Relaxed structures from a DFT study of an interstitial O2 molecule in amorphous In-Ga-Zn oxide (In:Ga:Zn = 10:1:1)

They can include metastable forms and reference structures, such as a clean host or a free molecule. Learned potentials proposed many of the starting structures, and made any amorphous part.

A periodic cell (Ga6In60O107Zn6, charge -2), relaxed in HSE06:
179
Lattice="13.3499 0 0 0 13.3499 0 0 0 13.3499" pbc="T T T"
O 3.645 3.444 0.142
O 7.268 3.514 0.101
O 11.058 8.056 0.12
O 8.187 8.313 0.342
O 11.524 10.838 0.345
In 10.448 12.719 0.347
Zn 0.612 0.464 0.63
O 9.399 5.541 0.58
In 7.66 1.312 0.653
O 0.396 3.983 0.734
O 6.054 9.911 0.852
In 4.032 1.441 0.967
In 2.236 4.945 0.974
O 0.744 9.075 1.012
In 12.145 2.618 1.063
O 1.365 12.114 1.178
O 3.947 12.577 1.154
O 5.731 5.404 1.439
In 12.767 7.37 1.4
Zn 13.263 10.86 1.448
O 4.108 7.819 1.633
In 10.299 9.318 1.572
In 5.62 11.656 1.944
O 7.165 13.098 1.986
O 8.792 10.462 2.066
O 1.206 6.631 2.248
In 2.33 8.554 2.247
O 13.212 1.277 2.311
O 5.419 2.366 2.289
In 6.935 4.06 2.333
Ga 9.643 6.027 2.29
O 10.161 13.167 2.3
In 7.297 9.019 2.429
O 2.847 1.555 2.717
O 7.986 2.259 2.692
O 11.023 3.234 2.662
O 11.48 6.099 2.663
O 3.191 4.9 2.884
O 9.164 7.725 2.887
O 11.884 8.868 2.939
In 4.79 6.394 3.027
In 2.748 12.448 2.994
O 12.604 11.723 3.113
In 8.645 12.068 3.293
O 8.593 5.024 3.441
O 2.852 10.292 3.36
In 11.812 0.245 3.534
In 6.411 0.992 3.602
O 6.41 7.54 3.579
O 6.657 10.724 3.563
In 4.046 3.12 3.714
O 4.85 12.779 3.673
O 0.73 3.854 3.8
In 12.173 4.476 3.91
In 1.227 1.851 4.015
In 9.522 2.715 4.01
O 5.605 4.615 4.104
O 3.021 7.629 4.14
In 1.691 5.781 4.155
Zn 11.585 7.37 4.274
In 11.786 10.445 4.456
In 8.052 6.877 4.698
O 1.916 13.213 4.731
O 10.275 0.919 4.797
O 9.858 11.085 4.76
Ga 3.276 9.289 4.903
O 7.618 13.074 4.873
O 13.014 6.166 4.993
O 5.457 2.042 5.133
O 12.945 1.164 5.2
In 5.892 11.755 5.268
O 2.824 2.551 5.415
O 10.976 3.728 5.465
O 8.291 3.054 5.676
O 10.032 6.563 5.662
O 7.915 8.708 5.666
O 11.86 8.705 5.796
O 4.713 10.03 5.802
In 6.387 3.782 5.864
O 12.914 11.213 6.035
Zn 4.049 1.077 6.126
O 2.12 5.406 6.128
O 2.187 9.801 6.29
In 0.655 12.906 6.341
In 9.121 0.286 6.39
O 7.368 5.645 6.366
In 9.371 4.639 6.524
In 8.99 10.335 6.47
O 4.529 12.664 6.581
In 11.875 2.175 6.765
In 6.183 8.863 6.776
In 0.255 9.429 6.843
Ga 10.744 7.699 6.939
In 0.228 5.721 6.99
O 4.533 7.52 6.958
O 7.001 10.884 7.025
In 2.962 3.79 7.103
O 5.028 4.259 7.43
In 3.509 11.047 7.433
O 13.14 3.717 7.511
O 9.957 11.928 7.513
O 10.049 1.762 7.61
O 0.984 7.596 7.718
O 7.597 0.308 7.757
O 12.85 0.525 7.827
O 9.834 8.976 7.844
O 3.867 1.904 8.004
In 5.85 6.143 7.957
O 11.853 6.715 8.023
O 1.925 12.339 8.085
In 2.986 7.748 8.416
O 9.534 4.909 8.521
O 6.815 8.013 8.538
O 2.183 4.639 8.816
O 13.018 9.909 8.753
In 6.75 12.102 8.763
O 7.245 2.975 8.874
In 11.305 11.953 9.046
O 2.946 9.76 9.13
In 3.299 0.2 9.213
In 8.635 1.428 9.198
O 4.717 11.825 9.157
In 5.252 2.973 9.261
In 0.48 3.626 9.502
Ga 0.109 0.701 9.573
O 4.35 6.696 9.595
In 13.162 7.894 9.629
O 6.768 5.378 9.744
Ga 8.269 4.333 9.78
In 10.811 5.914 9.773
In 9.153 9.27 9.758
O 1.742 1.492 9.887
In 1.118 10.896 9.96
O 7.82 10.856 10.132
O 10.208 0.173 10.19
O 12.497 2.141 10.184
O 12.995 12.398 10.183
O 12.664 5.245 10.271
O 1.69 7.267 10.314
O 7.236 0.188 10.422
In 6.399 7.342 10.513
O 11.229 7.866 10.541
O 4.486 1.222 10.62
O 10.536 10.657 10.573
O 9.186 2.846 10.704
In 2.956 5.537 10.697
O 8.434 7.752 10.817
O 4.394 3.909 10.941
In 4.183 10.48 10.855
Zn 8.906 12.323 10.96
O 2.58 11.907 11.083
O 9.392 5.323 11.227
O 0.263 9.433 11.336
O 1.49 3.99 11.373
O 5.783 9.183 11.407
Ga 5.779 0.229 11.537
In 10.958 1.711 11.483
In 2.86 2.429 11.63
In 11.643 9.547 11.973
O 5.452 11.836 11.987
In 13.083 4.816 12.278
O 5.758 6.531 12.306
In 1.599 8.044 12.346
O 3.235 9.312 12.437
In 7.114 10.61 12.393
In 9.383 7.057 12.485
O 11.404 3.539 12.657
In 9.231 3.798 12.734
O 2.832 6.233 12.762
O 8.587 12.291 12.841
In 5.405 4.574 12.896
O 0.001 6.749 12.868
O 2.311 0.97 13.02
O 8.768 9.449 12.953
Zn 2.672 12.251 12.998
O 5.8 1.144 13.101
O 12.089 0.714 13.154
O 9.538 1.656 13.236
In 4.889 8.216 13.159
